Relaxed structures from a DFT study of hexafluorobutadiene adsorbed on bare monoclinic ZrO2(-111)

They can include metastable forms and reference structures, such as a clean host or a free molecule. Learned potentials proposed many of the starting structures, and made any amorphous part.

A slab (C4F6O72Zr36), relaxed in r2SCAN+rVV10 with the first 36 atoms held:
118
Lattice="11.9703 0 0 -4.9808 11.1149 0 0 0 30" pbc="T T F"
O 8.003 3.232 5
O 2.352 6.937 5
O -3.298 10.642 5
O 10.682 0.442 5.446
O 5.032 4.147 5.446
O -0.619 7.852 5.446
O 4.436 0.532 5.537
O -1.214 4.237 5.537
O 5.106 7.942 5.537
O 8.232 0.659 5.926
Zr 9.528 2.347 5.899
O 2.582 4.364 5.926
Zr 3.877 6.052 5.899
O -3.069 8.069 5.926
Zr -1.773 9.757 5.899
O 1.8 2.027 6.142
O 8.12 5.732 6.142
O 2.47 9.437 6.142
Zr 3.832 2.599 6.155
Zr -1.819 6.304 6.155
Zr 4.501 10.009 6.155
Zr 6.307 0.128 6.431
Zr 0.589 0.353 6.428
Zr 0.657 3.833 6.431
Zr 6.909 4.058 6.428
Zr 6.976 7.538 6.431
Zr 1.258 7.763 6.428
O 5.876 2.143 6.948
O 0.226 5.848 6.948
O 6.546 9.553 6.948
O -0.562 2.257 7.149
O 5.758 5.962 7.149
O 0.108 9.667 7.149
O 8.593 3.098 7.498
O 2.943 6.803 7.498
O -2.708 10.508 7.498
O 3.774 2.958 8.141
O -1.878 6.665 8.146
O 4.437 10.341 8.131
O 6.688 0.216 8.5
O 1.043 3.923 8.517
O 7.362 7.607 8.519
O 0.245 0.304 8.74
O 6.565 4.015 8.735
O 0.91 7.71 8.736
Zr 5.531 2.065 9.05
Zr -0.122 5.783 9.064
Zr 6.231 9.473 9.056
O 4.242 0.48 9.207
O -1.396 4.174 9.209
Zr -0.27 2.291 9.289
Zr 6.032 5.997 9.31
O 4.936 7.875 9.269
Zr 0.399 9.708 9.285
Zr 8.621 3.581 9.479
Zr 2.958 7.306 9.507
Zr -2.694 11.006 9.537
O 9.735 1.725 9.566
O 4.075 5.429 9.576
O -1.543 9.139 9.608
Zr 8.446 0.126 9.741
Zr 2.796 3.831 9.765
Zr -2.833 7.565 9.781
O 1.787 1.893 10.073
O 8.11 5.585 10.077
O 2.454 9.292 10.062
O 7.291 1.973 10.287
O 1.645 5.689 10.313
O -3.988 9.377 10.289
O 5.233 10.409 10.62
O 4.588 2.977 10.676
O -1.091 6.642 10.695
O -0.248 2.769 11.32
O 0.464 10.294 11.278
O 6.029 6.337 11.393
O 8.89 3.614 11.601
O 3.285 7.34 11.657
O -2.444 11.071 11.688
O 8.127 0.057 11.846
O 2.473 3.758 11.871
O -3.209 7.415 11.879
Zr 7.874 5.434 12.221
Zr 1.444 1.808 12.384
Zr 7.684 2.058 12.376
Zr 2.014 5.755 12.398
Zr 2.068 9.274 12.373
Zr -3.621 9.439 12.487
O 0.904 7.574 12.618
O 6.322 8.863 12.58
Zr 5.176 10.687 12.605
O 0.188 0.122 12.704
Zr 4.532 3.317 12.659
Zr -1.153 7.009 12.713
O 6.59 3.908 12.765
O 5.77 1.567 12.865
Zr -1.169 3.501 12.932
Zr 5.016 7.303 12.856
Zr -0.535 10.975 12.876
O 0.136 5.236 12.968
O -1.547 9.066 12.996
O 9.553 1.679 13.263
O 3.335 1.774 13.343
O -2.337 5.326 13.284
O 3.917 5.401 13.307
O 3.95 9.161 13.346
O 0.359 2.633 13.82
O 1.006 10.105 13.792
O 6.856 6.453 13.902
C -3.718 8.298 14.664
F -2.49 7.468 14.791
C 7.152 7.275 14.905
F -3.018 10.552 14.887
F 5.921 7.99 15.146
C -3.622 9.444 15.52
F 7.354 6.564 16.044
C -4.072 9.732 16.741
F -4.036 10.926 17.276
F 7.328 8.865 17.533

A slab (C4F6O72Zr36), relaxed in r2SCAN+rVV10 with the first 36 atoms held:
118
Lattice="11.9703 0 0 -4.9808 11.1149 0 0 0 30" pbc="T T F"
O 8.003 3.232 5
O 2.352 6.937 5
O -3.298 10.642 5
O 10.682 0.442 5.446
O 5.032 4.147 5.446
O -0.619 7.852 5.446
O 4.436 0.532 5.537
O -1.214 4.237 5.537
O 5.106 7.942 5.537
O 8.232 0.659 5.926
Zr 9.528 2.347 5.899
O 2.582 4.364 5.926
Zr 3.877 6.052 5.899
O -3.069 8.069 5.926
Zr -1.773 9.757 5.899
O 1.8 2.027 6.142
O 8.12 5.732 6.142
O 2.47 9.437 6.142
Zr 3.832 2.599 6.155
Zr -1.819 6.304 6.155
Zr 4.501 10.009 6.155
Zr 6.307 0.128 6.431
Zr 0.589 0.353 6.428
Zr 0.657 3.833 6.431
Zr 6.909 4.058 6.428
Zr 6.976 7.538 6.431
Zr 1.258 7.763 6.428
O 5.876 2.143 6.948
O 0.226 5.848 6.948
O 6.546 9.553 6.948
O -0.562 2.257 7.149
O 5.758 5.962 7.149
O 0.108 9.667 7.149
O 8.593 3.098 7.498
O 2.943 6.803 7.498
O -2.708 10.508 7.498
O 3.762 2.922 8.138
O -1.878 6.653 8.142
O 4.443 10.361 8.137
O 6.683 0.204 8.525
O 1.038 3.924 8.506
O 7.366 7.616 8.513
O 0.24 0.299 8.736
O 6.566 4.008 8.733
O 0.915 7.718 8.739
Zr 5.541 2.074 9.07
Zr -0.113 5.774 9.05
Zr 6.209 9.477 9.05
O -1.403 4.183 9.219
O 4.934 7.878 9.219
O 4.264 0.466 9.304
Zr -0.271 2.296 9.278
Zr 6.049 5.989 9.291
Zr 0.382 9.7 9.337
Zr 8.612 3.594 9.527
Zr 2.974 7.287 9.477
Zr -2.694 11.006 9.515
O 9.749 1.721 9.586
O 4.08 5.438 9.55
O -1.582 9.13 9.574
Zr 8.458 0.15 9.752
Zr 2.803 3.837 9.757
Zr -2.852 7.529 9.765
O 1.772 1.888 10.068
O 8.105 5.583 10.084
O 2.486 9.286 10.059
O 7.311 1.976 10.294
O 1.647 5.691 10.294
O -4.009 9.38 10.305
O 4.572 3.042 10.635
O -1.061 6.684 10.676
O 5.238 10.36 10.665
O -0.269 2.815 11.293
O 6.048 6.432 11.329
O 0.412 9.981 11.398
O 3.25 7.341 11.624
O 8.859 3.606 11.684
O -2.42 11.035 11.663
O 8.095 0.009 11.847
O 2.453 3.769 11.848
O -3.194 7.439 11.863
Zr 2.215 9.133 12.215
Zr 1.376 1.845 12.353
Zr 7.646 2.009 12.439
Zr 7.749 5.492 12.384
Zr 2.023 5.764 12.387
Zr -3.627 9.441 12.392
O 5.627 1.433 12.491
O 0.216 0.146 12.656
Zr 4.483 3.281 12.66
O 6.539 3.795 12.746
Zr -1.132 7.01 12.661
Zr 5.184 10.702 12.651
O 0.1 5.244 12.849
O 0.942 7.59 12.788
Zr -1.215 3.545 12.897
Zr 5.15 7.215 12.937
O 6.436 8.917 12.898
Zr -0.65 11.035 12.895
O 9.62 1.623 13.191
O 3.231 1.77 13.28
O 3.89 5.385 13.267
O -2.338 5.45 13.346
O -1.74 9.057 13.27
O 3.987 9.119 13.333
O 0.313 2.676 13.794
O 6.671 6.339 13.817
O 1.255 10.127 13.904
F 7.245 1.021 14.512
C 1.342 10.953 14.907
F 5.064 2.855 14.965
C 4.965 0.439 15.167
C 4.885 1.75 15.8
F 2.035 10.465 15.946
F -0.703 10.608 15.96
C 4.588 2.086 17.052
F 4.352 3.319 17.446
F 4.453 1.225 18.029

A slab (C4F6O72Zr36), relaxed in r2SCAN+rVV10 with the first 36 atoms held:
118
Lattice="11.9703 0 0 -4.9808 11.1149 0 0 0 30" pbc="T T F"
O 8.003 3.232 5
O 2.352 6.937 5
O -3.298 10.642 5
O 10.682 0.442 5.446
O 5.032 4.147 5.446
O -0.619 7.852 5.446
O 4.436 0.532 5.537
O -1.214 4.237 5.537
O 5.106 7.942 5.537
O 8.232 0.659 5.926
Zr 9.528 2.347 5.899
O 2.582 4.364 5.926
Zr 3.877 6.052 5.899
O -3.069 8.069 5.926
Zr -1.773 9.757 5.899
O 1.8 2.027 6.142
O 8.12 5.732 6.142
O 2.47 9.437 6.142
Zr 3.832 2.599 6.155
Zr -1.819 6.304 6.155
Zr 4.501 10.009 6.155
Zr 6.307 0.128 6.431
Zr 0.589 0.353 6.428
Zr 0.657 3.833 6.431
Zr 6.909 4.058 6.428
Zr 6.976 7.538 6.431
Zr 1.258 7.763 6.428
O 5.876 2.143 6.948
O 0.226 5.848 6.948
O 6.546 9.553 6.948
O -0.562 2.257 7.149
O 5.758 5.962 7.149
O 0.108 9.667 7.149
O 8.593 3.098 7.498
O 2.943 6.803 7.498
O -2.708 10.508 7.498
O 3.778 2.967 8.143
O -1.87 6.695 8.123
O 4.449 10.377 8.137
O 6.696 0.215 8.515
O 1.049 3.92 8.508
O 7.363 7.632 8.509
O 0.247 0.313 8.731
O 6.564 4.011 8.741
O 0.913 7.721 8.734
Zr 6.21 9.478 9.048
Zr 5.541 2.076 9.05
O -1.406 4.171 9.149
Zr -0.108 5.778 9.063
O 4.252 0.472 9.186
O 4.915 7.887 9.19
Zr -0.274 2.305 9.28
Zr 6.05 6.008 9.289
Zr 0.388 9.704 9.312
Zr 8.623 3.618 9.515
Zr 2.961 7.285 9.499
Zr -2.686 11.039 9.5
O 9.745 1.728 9.615
O 4.109 5.429 9.609
O -1.543 9.146 9.655
Zr 8.458 0.147 9.75
Zr 2.794 3.849 9.774
Zr -2.842 7.533 9.752
O 1.78 1.912 10.073
O 8.101 5.605 10.066
O 2.468 9.297 10.066
O 7.297 1.98 10.301
O 1.67 5.678 10.284
O -3.994 9.414 10.292
O -1.184 6.553 10.625
O 4.559 2.93 10.686
O 5.238 10.354 10.665
O -0.241 2.871 11.286
O 6.122 6.582 11.297
O 0.477 10.338 11.35
O 8.915 3.644 11.647
O -2.353 11.11 11.634
O 3.297 7.357 11.651
O 8.111 0.034 11.856
O 2.47 3.82 11.889
O -3.15 7.508 11.881
O 0.792 7.674 12.027
Zr 2.204 9.141 12.227
Zr 1.421 1.911 12.367
Zr 7.687 2.053 12.379
Zr 7.795 5.557 12.361
Zr 2.038 5.832 12.441
Zr -3.613 9.515 12.364
O 0.236 0.219 12.577
O 6.562 3.874 12.616
Zr -1.111 7.064 12.629
Zr 5.197 10.739 12.643
Zr 4.54 3.345 12.657
O 0.125 5.302 12.806
Zr -0.612 11.031 12.843
Zr -1.19 3.616 12.882
Zr 5.187 7.261 12.916
O 5.792 1.513 12.995
O 6.482 8.997 12.959
O 9.566 1.667 13.245
O 4.038 5.377 13.182
O -1.725 9.213 13.249
O 3.316 1.77 13.331
O -2.317 5.463 13.331
O 4.023 9.157 13.287
O 0.329 2.717 13.79
O 6.714 6.372 13.798
O 1.062 9.949 13.926
F -0.042 7.389 14.539
C 1.465 7.739 14.707
C 1.33 9.216 15.037
F 2.074 5.516 15.094
F 2.496 9.654 15.603
C 1.937 6.787 15.65
F 0.355 9.47 15.965
C 2.3 6.864 16.933
F 2.908 5.897 17.577
F 2.154 7.926 17.677

A slab (C4F6O72Zr36), relaxed in r2SCAN+rVV10 with the first 36 atoms held:
118
Lattice="11.9703 0 0 -4.9808 11.1149 0 0 0 30" pbc="T T F"
O 8.003 3.232 5
O 2.352 6.937 5
O -3.298 10.642 5
O 10.682 0.442 5.446
O 5.032 4.147 5.446
O -0.619 7.852 5.446
O 4.436 0.532 5.537
O -1.214 4.237 5.537
O 5.106 7.942 5.537
O 8.232 0.659 5.926
Zr 9.528 2.347 5.899
O 2.582 4.364 5.926
Zr 3.877 6.052 5.899
O -3.069 8.069 5.926
Zr -1.773 9.757 5.899
O 1.8 2.027 6.142
O 8.12 5.732 6.142
O 2.47 9.437 6.142
Zr 3.832 2.599 6.155
Zr -1.819 6.304 6.155
Zr 4.501 10.009 6.155
Zr 6.307 0.128 6.431
Zr 0.589 0.353 6.428
Zr 0.657 3.833 6.431
Zr 6.909 4.058 6.428
Zr 6.976 7.538 6.431
Zr 1.258 7.763 6.428
O 5.876 2.143 6.948
O 0.226 5.848 6.948
O 6.546 9.553 6.948
O -0.562 2.257 7.149
O 5.758 5.962 7.149
O 0.108 9.667 7.149
O 8.593 3.098 7.498
O 2.943 6.803 7.498
O -2.708 10.508 7.498
O 3.771 2.948 8.118
O -1.871 6.682 8.135
O 4.442 10.377 8.146
O 6.697 0.205 8.526
O 1.036 3.929 8.498
O 7.37 7.62 8.514
O 0.238 0.303 8.733
O 6.556 4.004 8.749
O 0.928 7.755 8.737
Zr -0.121 5.784 9.038
Zr 6.205 9.48 9.039
Zr 5.57 2.068 9.059
O 4.259 0.458 9.238
O -1.406 4.192 9.19
O 4.929 7.872 9.169
Zr -0.276 2.309 9.278
Zr 6.062 5.987 9.31
Zr 0.375 9.732 9.352
Zr 2.984 7.31 9.461
Zr -2.69 11.023 9.506
O 9.766 1.717 9.599
Zr 8.605 3.59 9.559
O 4.099 5.431 9.617
O -1.566 9.146 9.632
Zr 2.79 3.838 9.709
Zr 8.466 0.185 9.793
Zr -2.863 7.528 9.76
O 1.756 1.895 10.057
O 8.126 5.58 10.082
O 2.48 9.323 10.088
O 7.293 1.96 10.311
O 1.649 5.728 10.258
O -3.998 9.401 10.295
O 4.463 2.876 10.603
O -1.056 6.695 10.653
O 5.234 10.296 10.677
O -0.25 2.895 11.289
O 6.113 6.566 11.309
O 0.466 10.149 11.465
O 3.278 7.378 11.591
O 8.993 3.568 11.658
O -2.384 11.071 11.676
O 2.444 3.829 11.799
O -3.206 7.45 11.847
O 8.216 0.106 11.93
O 6.405 3.916 12.194
Zr 2.241 9.192 12.181
Zr 1.366 1.899 12.344
Zr 2.055 5.819 12.33
Zr 7.783 5.457 12.438
Zr -3.598 9.452 12.359
O 0.232 0.159 12.588
Zr 7.59 2.13 12.592
Zr 4.462 3.366 12.55
Zr -1.113 7.106 12.615
O 0.983 7.672 12.74
Zr 5.266 10.584 12.669
O 5.663 1.566 12.883
Zr -1.147 3.737 12.889
O 0.159 5.339 12.85
Zr 5.167 7.192 12.919
O 6.473 8.908 12.944
Zr -0.729 11.11 12.992
O 3.225 1.865 13.249
O 3.904 5.406 13.233
O -1.722 9.059 13.189
O -2.255 5.569 13.313
O 3.983 9.067 13.346
O 9.849 1.69 13.404
O 0.357 2.778 13.775
O 6.649 6.271 13.829
F 8.089 3.592 14.009
O 1.214 10.09 14.059
C 8.104 0.96 14.673
C 9.524 1.384 14.68
F -0.994 11.043 14.916
F 10.346 0.186 14.957
C 1.605 10.285 15.208
C 7.665 0.061 15.554
F 9.942 2.295 15.56
F 1.129 9.539 16.167
F 3.285 10.84 16.714
